Relaxed point defects in AlIn3O6 (R3)

Each is one defect in a periodic cell, named by the atoms that it adds and removes. Nearby atoms may have rearranged, and its site needn't be the most stable one. Unless it was free, the lattice is the bulk crystal's, which may come from another functional.

One O vacancy (Al8In24O47, charge +2), loosely relaxed in r2SCAN:
79
Lattice="-5.3265 -9.2257 0 -10.6529 0 0 -5.3265 -3.0752 -9.3805" pbc="T T T"
Al -8.017 -4.619 -9.154
Al -15.964 -9.211 -9.149
Al -10.66 -9.218 -9.15
Al -13.314 -4.611 -9.114
O -17.644 -9.353 -8.272
O -14.995 -10.55 -8.19
O -9.635 -10.602 -8.198
O -12.292 -9.421 -8.187
O -15.307 -7.679 -8.2
O -9.983 -7.707 -8.215
O -12.332 -5.957 -8.193
O -6.988 -5.913 -8.19
O -9.654 -4.808 -8.205
O -12.668 -3.067 -8.151
O -7.391 -3.081 -8.207
O -14.942 -4.757 -8.129
In -5.418 -3.078 -7.609
In -13.316 -7.7 -7.457
In -7.987 -7.638 -7.478
In -10.626 -3.075 -7.468
In -18.551 -10.639 -6.821
In -13.287 -10.762 -6.665
In -15.972 -6.153 -6.663
In -10.653 -6.165 -6.691
O -11.288 -11.097 -5.794
O -16.812 -11.048 -5.75
O -8.673 -9.044 -5.766
O -17.147 -7.637 -5.753
O -8.785 -6.442 -5.752
O -11.356 -4.403 -5.751
O -13.998 -9.033 -5.728
O -11.823 -7.63 -5.728
O -14.114 -6.442 -5.724
O -5.931 -4.335 -5.749
O -9.149 -3.012 -5.741
In -7.994 -4.631 -5.051
In -15.976 -9.233 -5.026
In -10.635 -9.22 -5.043
In -13.223 -4.758 -4.929
Al -7.973 -7.692 -4.452
Al -13.308 -7.739 -4.433
Al -10.647 -3.082 -4.449
Al -5.494 -3.079 -4.334
O -4.311 -4.369 -3.639
O -12.348 -3.271 -3.558
O -4.624 -1.609 -3.591
O -12.311 -9.084 -3.525
O -7 -9.031 -3.52
O -14.964 -7.881 -3.503
O -9.631 -7.891 -3.527
O -12.65 -6.215 -3.459
O -7.297 -6.137 -3.544
O -9.674 -4.433 -3.529
O -7.071 -3.242 -3.503
O -10.015 -1.555 -3.514
In -10.632 -6.17 -2.761
In -5.317 -6.153 -2.774
In -2.655 -1.532 -2.762
In -8.047 -1.516 -2.717
In -16.005 -9.214 -1.995
In -10.649 -9.235 -2.005
In -8.011 -4.613 -1.983
In -13.299 -4.608 -1.949
O -8.794 -9.51 -1.07
O -11.333 -7.487 -1.05
O -14.5 -6.087 -1.071
O -9.157 -6.09 -1.051
O -11.429 -4.876 -1.071
O -6.118 -4.878 -1.094
O -3.373 -2.865 -1.061
O -14.146 -9.501 -1.019
O -6.028 -7.478 -1.026
O -8.688 -2.855 -1.02
O -11.822 -1.476 -1.035
O -6.504 -1.459 -1.04
In -13.308 -7.685 -0.41
In -8.012 -7.687 -0.34
In -10.65 -3.073 -0.321
In -5.346 -3.073 -0.33

One O vacancy (Al8In24O47, charge +1, atomic moments summing to 0.6 μB), relaxed in r2SCAN:
79
Lattice="-5.3265 -9.2257 0 -10.6529 0 0 -5.3265 -3.0752 -9.3805" pbc="T T T"
Al -10.659 -9.221 -9.153
Al -15.98 -9.23 -9.137
Al -13.311 -4.62 -9.134
Al -8.004 -4.628 -9.147
O -14.979 -10.561 -8.202
O -9.66 -10.593 -8.208
O -17.635 -9.435 -8.198
O -12.299 -9.415 -8.197
O -15.313 -7.695 -8.202
O -9.977 -7.71 -8.215
O -12.326 -5.964 -8.211
O -7 -5.949 -8.186
O -14.955 -4.777 -8.161
O -9.647 -4.803 -8.209
O -12.634 -3.098 -8.205
O -7.359 -3.088 -8.206
In -5.384 -3.081 -7.558
In -13.317 -7.69 -7.461
In -7.98 -7.713 -7.463
In -10.627 -3.068 -7.461
In -18.641 -10.824 -6.678
In -13.285 -10.757 -6.67
In -15.977 -6.157 -6.671
In -10.649 -6.157 -6.69
O -11.324 -11.084 -5.77
O -8.666 -9.056 -5.751
O -8.782 -6.451 -5.752
O -11.329 -4.399 -5.751
O -16.76 -11.045 -5.749
O -13.994 -9.015 -5.738
O -17.142 -7.631 -5.739
O -11.817 -7.631 -5.744
O -14.108 -6.412 -5.745
O -5.941 -4.344 -5.738
O -9.125 -3.012 -5.739
In -13.307 -4.588 -5.053
In -15.973 -9.23 -5.034
In -10.634 -9.212 -5.037
In -7.994 -4.638 -5.048
Al -13.306 -7.681 -4.453
Al -7.975 -7.695 -4.45
Al -10.64 -3.079 -4.45
Al -5.483 -3.072 -4.334
O -4.344 -4.363 -3.592
O -4.638 -1.591 -3.567
O -12.316 -9.045 -3.527
O -6.997 -9.028 -3.512
O -14.963 -7.866 -3.516
O -9.635 -7.88 -3.52
O -12.652 -6.14 -3.529
O -7.303 -6.141 -3.537
O -9.669 -4.429 -3.521
O -12.321 -3.25 -3.535
O -7.069 -3.241 -3.503
O -9.999 -1.545 -3.512
In -10.658 -6.157 -2.77
In -5.317 -6.149 -2.775
In -2.654 -1.532 -2.759
In -8.032 -1.504 -2.733
In -15.993 -9.215 -1.993
In -10.653 -9.227 -1.998
In -13.306 -4.613 -2.003
In -8.012 -4.614 -1.984
O -8.793 -9.51 -1.064
O -11.347 -7.48 -1.059
O -14.489 -6.089 -1.069
O -9.166 -6.093 -1.056
O -6.122 -4.881 -1.085
O -3.361 -2.87 -1.064
O -6.499 -1.48 -1.066
O -14.133 -9.495 -1.031
O -6.031 -7.473 -1.044
O -11.457 -4.891 -1.049
O -8.696 -2.859 -1.033
O -11.819 -1.474 -1.032
In -13.309 -7.683 -0.341
In -8.006 -7.689 -0.341
In -10.66 -3.083 -0.326
In -5.329 -3.078 -0.334

One Al vacancy (Al7In24O48, charge -3), loosely relaxed in r2SCAN:
79
Lattice="-5.3265 -9.2257 0 -10.6529 0 0 -5.3265 -3.0752 -9.3805" pbc="T T T"
Al -15.981 -9.226 -9.16
Al -10.645 -9.234 -9.141
Al -13.329 -4.617 -9.141
Al -7.987 -4.601 -9.14
O -12.339 -9.379 -8.278
O -7.012 -5.998 -8.279
O -12.607 -3.073 -8.279
O -15.026 -10.584 -8.222
O -9.68 -10.573 -8.213
O -17.631 -9.37 -8.22
O -15.28 -7.721 -8.222
O -10 -7.688 -8.199
O -12.311 -5.947 -8.198
O -14.969 -4.78 -8.213
O -9.645 -4.814 -8.196
O -7.309 -3.094 -8.215
In -13.275 -7.678 -7.451
In -8.02 -7.657 -7.45
In -10.666 -3.116 -7.451
In -5.327 -3.076 -7.217
In -13.395 -10.756 -6.731
In -18.596 -10.7 -6.731
In -15.947 -6.224 -6.731
In -10.653 -6.151 -6.626
O -11.58 -10.926 -5.889
O -6.06 -4.567 -5.893
O -14.325 -2.963 -5.89
O -16.747 -11.022 -5.766
O -14.042 -8.994 -5.766
O -8.696 -8.978 -5.756
O -17.152 -7.664 -5.766
O -14.079 -6.436 -5.757
O -9.187 -3.042 -5.757
O -11.79 -7.685 -5.748
O -8.757 -6.369 -5.747
O -11.415 -4.401 -5.748
In -10.644 -9.364 -4.986
In -15.98 -9.226 -5.003
In -13.44 -4.554 -4.985
In -7.877 -4.535 -4.985
Al -13.292 -7.688 -4.461
Al -8.004 -7.667 -4.46
Al -10.666 -3.097 -4.461
O -12.361 -9.022 -3.504
O -7.003 -9.027 -3.522
O -14.968 -7.87 -3.522
O -9.631 -7.811 -3.529
O -12.603 -6.201 -3.534
O -7.312 -6.192 -3.506
O -9.722 -4.435 -3.532
O -12.284 -3.233 -3.503
O -9.985 -1.549 -3.524
O -4.159 -4.562 -3.382
O -7.198 -3.341 -3.381
O -4.621 -1.318 -3.382
In -10.653 -6.149 -2.803
In -5.328 -6.117 -2.787
In -7.962 -1.553 -2.786
In -2.691 -1.554 -2.786
In -15.979 -9.226 -2.005
In -10.646 -9.189 -1.962
In -13.288 -4.637 -1.963
In -8.024 -4.625 -1.962
O -14.118 -9.515 -1.082
O -11.373 -7.456 -1.053
O -6.008 -7.471 -1.082
O -9.165 -6.121 -1.053
O -11.423 -4.877 -1.053
O -11.833 -1.467 -1.082
O -8.79 -9.484 -0.996
O -14.471 -6.098 -0.996
O -6.124 -4.898 -1.033
O -8.7 -2.873 -0.996
O -3.351 -2.857 -1.032
O -6.505 -1.474 -1.031
In -5.327 -3.075 -0.363
In -13.346 -7.712 -0.338
In -7.956 -7.701 -0.338
In -10.66 -3.039 -0.338

One Al vacancy (Al7In24O48, charge -2, atomic moments summing to 0.9 μB), loosely relaxed in r2SCAN:
79
Lattice="-5.3265 -9.2257 0 -10.6529 0 0 -5.3265 -3.0752 -9.3805" pbc="T T T"
Al -15.98 -9.225 -9.158
Al -10.652 -9.232 -9.139
Al -13.325 -4.614 -9.139
Al -7.988 -4.609 -9.139
O -12.339 -9.386 -8.267
O -7.007 -5.992 -8.263
O -12.616 -3.072 -8.264
O -15.024 -10.589 -8.228
O -9.679 -10.573 -8.217
O -17.635 -9.369 -8.224
O -15.277 -7.716 -8.227
O -10.002 -7.689 -8.2
O -12.313 -5.944 -8.2
O -14.971 -4.78 -8.216
O -9.645 -4.814 -8.199
O -7.311 -3.096 -8.22
In -13.277 -7.68 -7.451
In -8.019 -7.657 -7.449
In -10.668 -3.114 -7.45
In -5.326 -3.073 -7.248
In -13.39 -10.754 -6.722
In -18.598 -10.703 -6.723
In -15.95 -6.219 -6.721
In -10.655 -6.148 -6.635
O -11.575 -10.943 -5.882
O -6.047 -4.551 -5.879
O -14.343 -2.954 -5.872
O -16.747 -11.023 -5.763
O -14.039 -8.993 -5.761
O -8.7 -8.982 -5.754
O -17.154 -7.663 -5.762
O -14.081 -6.431 -5.756
O -9.185 -3.043 -5.759
O -11.793 -7.671 -5.741
O -8.769 -6.379 -5.737
O -11.407 -4.404 -5.737
In -10.659 -9.352 -5.017
In -15.979 -9.225 -5.003
In -13.429 -4.551 -4.993
In -7.887 -4.55 -5.005
Al -13.296 -7.684 -4.461
Al -8.002 -7.676 -4.462
Al -10.659 -3.092 -4.463
O -12.345 -9.018 -3.503
O -7.007 -9.029 -3.517
O -14.966 -7.869 -3.516
O -9.641 -7.848 -3.524
O -12.612 -6.187 -3.529
O -7.323 -6.187 -3.504
O -9.694 -4.432 -3.53
O -12.277 -3.247 -3.499
O -9.988 -1.55 -3.519
O -4.173 -4.551 -3.389
O -7.183 -3.321 -3.403
O -4.611 -1.346 -3.401
In -10.652 -6.151 -2.798
In -5.33 -6.123 -2.781
In -2.664 -1.56 -2.774
In -7.974 -1.54 -2.78
In -15.978 -9.223 -2
In -10.659 -9.194 -1.956
In -13.289 -4.634 -1.96
In -8.015 -4.626 -1.962
O -14.117 -9.512 -1.077
O -11.375 -7.453 -1.057
O -6.012 -7.471 -1.078
O -9.167 -6.124 -1.062
O -11.418 -4.878 -1.061
O -11.829 -1.467 -1.073
O -8.793 -9.491 -1.015
O -14.477 -6.095 -1.005
O -6.13 -4.896 -1.035
O -8.694 -2.869 -1.009
O -3.348 -2.861 -1.033
O -6.501 -1.47 -1.034
In -5.327 -3.077 -0.36
In -13.344 -7.706 -0.338
In -7.962 -7.7 -0.341
In -10.656 -3.045 -0.339

One In vacancy (Al8In23O48, charge -3), loosely relaxed in r2SCAN:
79
Lattice="-5.3265 -9.2257 0 -10.6529 0 0 -5.3265 -3.0752 -9.3805" pbc="T T T"
Al -10.65 -9.251 -9.188
Al -13.338 -4.6 -9.188
Al -7.965 -4.597 -9.189
Al -15.977 -9.225 -9.12
O -9.657 -10.607 -8.254
O -9.981 -7.841 -8.271
O -12.449 -5.881 -8.269
O -15.006 -4.778 -8.252
O -9.517 -4.723 -8.268
O -7.286 -3.06 -8.255
O -15.034 -10.63 -8.207
O -12.322 -9.408 -8.232
O -17.664 -9.337 -8.206
O -15.231 -7.703 -8.208
O -6.991 -5.968 -8.233
O -12.636 -3.069 -8.234
In -5.325 -3.073 -7.458
In -13.133 -7.597 -7.371
In -8.156 -7.576 -7.37
In -10.663 -3.278 -7.369
In -18.62 -10.754 -6.717
In -13.332 -10.749 -6.717
In -15.98 -6.172 -6.717
O -11.439 -11.011 -5.778
O -6.049 -4.404 -5.778
O -14.466 -3.037 -5.778
O -16.785 -11.014 -5.737
O -8.659 -9.06 -5.706
O -14.026 -9.032 -5.737
O -17.123 -7.633 -5.739
O -14.166 -6.423 -5.708
O -9.128 -2.971 -5.709
O -11.888 -7.62 -5.649
O -8.761 -6.488 -5.649
O -11.307 -4.345 -5.648
In -10.659 -9.132 -5.084
In -13.231 -4.653 -5.085
In -8.066 -4.666 -5.086
In -15.977 -9.225 -5.039
Al -5.325 -3.074 -4.49
Al -13.307 -7.699 -4.441
Al -7.982 -7.676 -4.441
Al -10.668 -3.075 -4.44
O -4.322 -4.414 -3.569
O -6.984 -3.269 -3.568
O -4.665 -1.536 -3.569
O -12.341 -9.047 -3.474
O -6.988 -9.028 -3.511
O -14.974 -7.879 -3.511
O -9.628 -7.896 -3.468
O -12.674 -6.158 -3.471
O -7.295 -6.162 -3.477
O -9.647 -4.391 -3.47
O -12.313 -3.234 -3.472
O -9.989 -1.537 -3.512
In -10.651 -6.149 -2.831
In -5.307 -6.128 -2.796
In -7.979 -1.562 -2.796
In -2.689 -1.53 -2.796
In -10.656 -9.261 -1.989
In -15.977 -9.224 -1.998
In -13.342 -4.589 -1.989
In -7.952 -4.598 -1.99
O -14.104 -9.481 -1.072
O -8.744 -9.475 -1.124
O -11.328 -7.476 -1.065
O -6.041 -7.477 -1.072
O -14.484 -6.139 -1.124
O -9.165 -6.073 -1.065
O -11.46 -4.902 -1.065
O -6.095 -4.853 -1.067
O -3.4 -2.855 -1.067
O -8.725 -2.838 -1.123
O -11.808 -1.493 -1.072
O -6.479 -1.518 -1.067
In -13.283 -7.668 -0.346
In -8.02 -7.669 -0.346
In -10.651 -3.111 -0.345
In -5.323 -3.074 -0.014

One In vacancy (Al8In23O48, charge -2, atomic moments summing to 0.9 μB), loosely relaxed in r2SCAN:
79
Lattice="-5.3265 -9.2257 0 -10.6529 0 0 -5.3265 -3.0752 -9.3805" pbc="T T T"
Al -10.65 -9.251 -9.184
Al -13.337 -4.601 -9.185
Al -7.963 -4.599 -9.187
Al -15.979 -9.22 -9.117
O -9.657 -10.608 -8.251
O -9.985 -7.839 -8.264
O -12.444 -5.879 -8.262
O -9.517 -4.73 -8.263
O -7.288 -3.06 -8.251
O -15.024 -10.611 -8.203
O -12.322 -9.406 -8.223
O -17.659 -9.346 -8.2
O -15.241 -7.702 -8.204
O -6.991 -5.97 -8.23
O -15.003 -4.78 -8.249
O -12.631 -3.07 -8.225
In -5.324 -3.076 -7.463
In -13.161 -7.596 -7.405
In -8.149 -7.59 -7.395
In -10.634 -3.235 -7.436
In -18.63 -10.751 -6.723
In -13.324 -10.753 -6.715
In -15.986 -6.173 -6.718
O -11.438 -11.012 -5.773
O -6.036 -4.403 -5.772
O -14.465 -3.028 -5.769
O -16.78 -11.064 -5.743
O -8.661 -9.053 -5.712
O -14.012 -9.026 -5.735
O -17.139 -7.641 -5.743
O -11.895 -7.625 -5.664
O -8.748 -6.473 -5.665
O -14.164 -6.426 -5.713
O -11.339 -4.323 -5.679
O -9.14 -2.984 -5.72
In -10.651 -9.15 -5.073
In -8.039 -4.651 -5.079
In -13.289 -4.649 -5.053
In -15.976 -9.231 -5.034
Al -5.328 -3.07 -4.479
Al -13.323 -7.691 -4.43
Al -7.983 -7.683 -4.435
Al -10.636 -3.067 -4.415
O -4.329 -4.409 -3.554
O -6.99 -3.267 -3.566
O -4.663 -1.534 -3.564
O -12.334 -9.037 -3.487
O -6.985 -9.041 -3.522
O -14.985 -7.879 -3.518
O -9.632 -7.887 -3.483
O -12.667 -6.155 -3.487
O -7.3 -6.164 -3.484
O -9.657 -4.407 -3.493
O -12.304 -3.248 -3.492
O -9.979 -1.53 -3.517
In -10.651 -6.156 -2.796
In -5.315 -6.127 -2.784
In -7.97 -1.553 -2.785
In -2.687 -1.54 -2.79
In -10.651 -9.262 -1.984
In -15.978 -9.225 -1.987
In -13.344 -4.592 -1.975
In -7.952 -4.598 -1.987
O -14.101 -9.482 -1.073
O -8.743 -9.472 -1.121
O -11.326 -7.479 -1.057
O -6.04 -7.476 -1.07
O -14.483 -6.141 -1.123
O -9.164 -6.069 -1.061
O -11.461 -4.902 -1.062
O -6.098 -4.856 -1.063
O -3.398 -2.853 -1.067
O -8.726 -2.84 -1.125
O -11.81 -1.498 -1.077
O -6.478 -1.515 -1.063
In -13.285 -7.672 -0.344
In -8.014 -7.667 -0.344
In -10.65 -3.107 -0.342
In -5.324 -3.077 -0.018

One interstitial O atom (Al8In24O49, charge -2), loosely relaxed in r2SCAN:
81
Lattice="-5.3265 -9.2257 0 -10.6529 0 0 -5.3265 -3.0752 -9.3805" pbc="T T T"
Al -15.983 -9.244 -9.159
Al -8.008 -4.653 -9.15
Al -13.303 -4.582 -9.125
Al -10.74 -9.264 -9.01
O -9.637 -10.587 -8.267
O -9.673 -4.834 -8.276
O -12.638 -3.035 -8.251
O -15.042 -10.565 -8.205
O -17.645 -9.394 -8.238
O -15.269 -7.714 -8.249
O -9.937 -7.727 -8.181
O -6.974 -5.983 -8.223
O -14.98 -4.795 -8.233
O -12.354 -5.82 -8.103
O -7.32 -3.195 -8.146
O -12.278 -9.715 -7.931
In -13.203 -7.78 -7.605
In -7.965 -7.687 -7.459
In -10.647 -3.088 -7.505
In -5.298 -3.092 -7.444
In -10.636 -6.153 -6.754
In -18.639 -10.774 -6.704
In -15.918 -6.167 -6.699
In -13.184 -10.895 -6.356
O -16.781 -11.037 -5.76
O -11.163 -11.023 -5.835
O -11.782 -7.656 -5.797
O -17.119 -7.627 -5.756
O -14.061 -6.511 -5.821
O -8.785 -6.434 -5.753
O -14.392 -3.08 -5.837
O -9.25 -3.099 -5.836
O -13.985 -9.064 -5.711
O -8.638 -9.017 -5.744
O -5.998 -4.46 -5.674
O -11.297 -4.432 -5.73
In -13.251 -4.677 -5.163
In -15.96 -9.236 -5.048
In -10.611 -9.222 -5.017
In -8.007 -4.626 -5.004
Al -13.289 -7.704 -4.501
Al -7.974 -7.698 -4.462
Al -10.647 -3.072 -4.463
Al -5.375 -3.138 -4.305
O -7.271 -2.777 -4.145
O -4.093 -4.512 -3.718
O -12.58 -6.202 -3.557
O -12.299 -9.004 -3.519
O -6.998 -9.032 -3.529
O -9.625 -7.892 -3.525
O -14.972 -7.829 -3.524
O -7.346 -6.186 -3.528
O -9.631 -4.406 -3.475
O -12.254 -3.244 -3.517
O -4.633 -1.571 -3.485
O -10.02 -1.522 -3.528
In -10.619 -6.162 -2.779
In -5.323 -6.049 -2.835
In -2.639 -1.554 -2.769
In -8.026 -1.496 -2.74
O -6.008 -3.986 -2.437
In -13.3 -4.612 -2.083
In -16.026 -9.152 -2.003
In -10.639 -9.235 -1.974
In -7.945 -4.656 -1.89
O -14.161 -9.453 -1.064
O -11.391 -7.477 -1.08
O -6.086 -7.388 -1.062
O -9.182 -6.161 -1.064
O -3.947 -5.987 -1.076
O -11.46 -4.891 -1.076
O -3.358 -2.891 -1.068
O -8.688 -2.831 -1.069
O -11.816 -1.464 -1.06
O -8.769 -9.494 -1.043
O -6.525 -1.441 -1.042
In -5.415 -3.191 -0.47
In -13.363 -7.622 -0.384
In -10.648 -3.078 -0.366
In -8.002 -7.713 -0.166
O -6.68 -4.925 -0.194

One interstitial O atom (Al8In24O49, charge -1, atomic moments summing to 0.9 μB), loosely relaxed in r2SCAN:
81
Lattice="-5.3265 -9.2257 0 -10.6529 0 0 -5.3265 -3.0752 -9.3805" pbc="T T T"
Al -15.976 -9.233 -9.171
Al -7.986 -4.632 -9.163
Al -13.309 -4.575 -9.148
Al -10.699 -9.264 -9.043
O -15.264 -7.707 -8.259
O -15.003 -10.572 -8.209
O -9.639 -10.583 -8.232
O -17.626 -9.393 -8.228
O -9.95 -7.707 -8.184
O -6.971 -5.972 -8.238
O -14.973 -4.779 -8.249
O -9.634 -4.806 -8.214
O -7.33 -3.143 -8.209
O -12.641 -3.038 -8.237
O -12.324 -5.818 -8.114
O -12.248 -9.665 -7.977
In -13.218 -7.739 -7.59
In -7.962 -7.676 -7.469
In -10.657 -3.087 -7.487
In -5.335 -3.075 -7.484
In -18.628 -10.758 -6.71
In -15.924 -6.167 -6.731
In -10.636 -6.144 -6.675
In -13.315 -10.826 -6.586
O -11.381 -11.056 -5.776
O -16.77 -11.038 -5.763
O -14.01 -9.024 -5.763
O -8.661 -9.014 -5.755
O -17.124 -7.62 -5.762
O -11.801 -7.65 -5.788
O -14.072 -6.462 -5.811
O -8.774 -6.43 -5.753
O -6.007 -4.435 -5.785
O -9.193 -3.06 -5.771
O -14.457 -3.02 -5.816
O -11.326 -4.399 -5.737
In -15.97 -9.229 -5.052
In -10.638 -9.241 -5.052
In -13.292 -4.632 -5.116
In -7.976 -4.625 -5.038
Al -13.299 -7.698 -4.513
Al -7.985 -7.691 -4.463
Al -10.648 -3.079 -4.454
Al -5.314 -3.083 -4.5
O -4.239 -4.455 -3.697
O -7.072 -3.139 -3.74
O -12.636 -6.177 -3.551
O -12.313 -9.029 -3.549
O -6.992 -9.026 -3.534
O -14.953 -7.873 -3.541
O -9.647 -7.878 -3.543
O -7.32 -6.174 -3.533
O -9.658 -4.421 -3.508
O -12.295 -3.247 -3.53
O -4.638 -1.562 -3.535
O -9.987 -1.538 -3.536
In -10.656 -6.152 -2.781
In -5.296 -6.151 -2.845
In -7.988 -1.524 -2.775
In -2.656 -1.537 -2.774
In -15.992 -9.197 -2.005
In -10.642 -9.23 -2.006
In -13.355 -4.594 -2.045
In -7.954 -4.619 -1.979
O -5.836 -4.289 -1.944
O -14.125 -9.464 -1.079
O -8.776 -9.485 -1.067
O -11.37 -7.48 -1.077
O -6.043 -7.418 -1.074
O -9.186 -6.127 -1.09
O -3.905 -6.039 -1.05
O -11.483 -4.888 -1.079
O -3.353 -2.853 -1.053
O -8.676 -2.836 -1.08
O -11.809 -1.469 -1.076
O -6.502 -1.444 -1.047
In -13.336 -7.642 -0.374
In -10.641 -3.084 -0.385
In -7.987 -7.679 -0.28
In -5.367 -3.096 -0.302
O -6.742 -4.987 -0.19

One interstitial Al atom (Al9In24O48, charge +3), loosely relaxed in r2SCAN:
81
Lattice="-5.3265 -9.2257 0 -10.6529 0 0 -5.3265 -3.0752 -9.3805" pbc="T T T"
In -10.652 -6.149 -9.233
Al -10.589 -9.288 -9.082
Al -15.977 -9.227 -9.104
Al -13.403 -4.635 -9.077
Al -7.962 -4.53 -9.083
O -12.295 -9.326 -8.288
O -7.075 -5.989 -8.289
O -12.581 -3.137 -8.286
O -14.976 -10.566 -8.193
O -9.606 -10.603 -8.238
O -17.635 -9.422 -8.192
O -15.317 -7.689 -8.194
O -15.03 -4.827 -8.236
O -7.315 -3.02 -8.239
O -9.995 -7.78 -8.093
O -12.392 -5.902 -8.09
O -9.563 -4.767 -8.093
In -5.325 -3.074 -7.625
In -13.341 -7.695 -7.406
In -7.969 -7.709 -7.408
In -10.643 -3.052 -7.407
In -18.62 -10.771 -6.699
In -13.319 -10.745 -6.7
In -15.992 -6.166 -6.7
In -10.65 -6.154 -6.421
O -11.394 -10.984 -5.896
O -6.097 -4.381 -5.894
O -14.463 -3.094 -5.895
O -16.786 -11.042 -5.711
O -8.67 -9.056 -5.692
O -14.003 -9.023 -5.712
O -17.143 -7.62 -5.712
O -11.855 -7.642 -5.691
O -8.759 -6.451 -5.692
O -14.155 -6.417 -5.692
O -11.336 -4.367 -5.69
O -9.128 -2.985 -5.692
In -15.977 -9.227 -5.017
In -10.648 -9.227 -5.015
In -13.312 -4.618 -5.017
In -7.991 -4.614 -5.015
Al -5.325 -3.079 -4.847
Al -13.322 -7.7 -4.414
Al -7.974 -7.692 -4.414
Al -10.654 -3.064 -4.414
O -4.488 -4.341 -3.571
O -6.833 -3.164 -3.572
O -4.641 -1.718 -3.572
O -12.293 -9.055 -3.489
O -6.978 -8.994 -3.469
O -14.944 -7.907 -3.466
O -9.645 -7.893 -3.491
O -12.663 -6.146 -3.493
O -7.313 -6.123 -3.489
O -9.639 -4.41 -3.491
O -12.339 -3.276 -3.487
O -10.022 -1.55 -3.469
In -5.314 -6.201 -2.792
In -8.032 -1.522 -2.79
In -2.621 -1.506 -2.793
In -10.651 -6.151 -2.746
Al -5.322 -3.075 -2.414
In -10.645 -9.188 -1.96
In -13.28 -4.635 -1.958
In -8.021 -4.633 -1.957
In -15.975 -9.227 -1.95
O -6.014 -4.517 -1.327
O -3.733 -2.955 -1.328
O -6.222 -1.76 -1.332
O -14.061 -9.538 -1.044
O -8.787 -9.535 -1.047
O -11.339 -7.468 -1.043
O -6.013 -7.414 -1.046
O -14.509 -6.072 -1.046
O -9.17 -6.092 -1.042
O -11.443 -4.901 -1.043
O -8.651 -2.85 -1.044
O -11.876 -1.505 -1.046
In -13.293 -7.685 -0.359
In -8 -7.675 -0.36
In -10.657 -3.096 -0.36

One interstitial In atom (Al8In25O48, charge +3), loosely relaxed in r2SCAN:
81
Lattice="-5.3265 -9.2257 0 -10.6529 0 0 -5.3265 -3.0752 -9.3805" pbc="T T T"
Al -15.984 -9.257 -9.067
Al -10.631 -9.218 -9.065
Al -13.341 -4.601 -9.066
O -7.123 -5.986 -8.295
O -9.612 -4.682 -8.293
O -7.238 -3.176 -8.291
O -12.31 -9.418 -8.154
O -15.316 -7.698 -8.158
O -12.324 -5.956 -8.157
O -14.943 -10.62 -8.136
O -9.626 -10.493 -8.114
O -17.587 -9.485 -8.114
O -9.97 -7.635 -8.138
O -15.038 -4.819 -8.136
O -12.738 -3.092 -8.117
In -7.978 -7.804 -7.458
In -10.76 -3.034 -7.458
In -5.238 -3.01 -7.456
In -13.318 -7.691 -7.401
In -7.993 -4.617 -6.949
In -18.644 -10.767 -6.587
In -13.328 -10.686 -6.607
In -15.904 -6.187 -6.61
In -10.719 -6.206 -6.608
O -16.738 -11.058 -5.705
O -11.47 -11.089 -5.733
O -14.037 -8.982 -5.697
O -8.693 -8.972 -5.705
O -11.844 -7.669 -5.697
O -17.182 -7.593 -5.735
O -14.074 -6.427 -5.697
O -8.762 -6.236 -5.72
O -6.207 -4.478 -5.725
O -11.301 -4.396 -5.735
O -9.008 -3.14 -5.72
O -14.522 -3.046 -5.703
In -15.986 -9.205 -5.003
In -10.673 -9.245 -5.003
In -13.294 -4.625 -5.003
Al -13.318 -7.692 -4.379
Al -7.987 -7.701 -4.395
In -7.986 -4.613 -4.377
Al -10.665 -3.08 -4.394
Al -5.318 -3.065 -4.39
O -12.33 -9.039 -3.472
O -6.974 -9.036 -3.536
O -14.976 -7.871 -3.47
O -9.661 -7.83 -3.528
O -12.645 -6.161 -3.473
O -4.37 -4.455 -3.529
O -12.326 -3.285 -3.535
O -9.941 -1.561 -3.529
O -4.668 -1.523 -3.535
O -7.338 -6.266 -3.294
O -9.746 -4.356 -3.295
O -6.882 -3.221 -3.295
In -2.662 -1.54 -2.954
In -10.683 -6.176 -2.676
In -5.295 -6.167 -2.674
In -7.996 -1.506 -2.674
In -15.977 -9.232 -1.985
In -10.653 -9.225 -1.984
In -13.321 -4.619 -1.985
In -7.994 -4.621 -1.6
O -8.721 -9.444 -1.192
O -3.449 -2.838 -1.193
O -11.807 -1.572 -1.192
O -14.153 -9.501 -0.972
O -11.338 -7.513 -0.971
O -5.982 -7.511 -0.96
O -14.466 -6.064 -0.97
O -9.202 -6.126 -0.951
O -11.499 -4.911 -0.963
O -6.085 -4.913 -0.951
O -8.69 -2.82 -0.952
O -6.492 -1.43 -0.961
In -13.319 -7.692 -0.301
In -7.966 -7.689 -0.314
In -10.663 -3.102 -0.316
In -5.347 -3.061 -0.317
Al -2.667 -1.544 -0.17
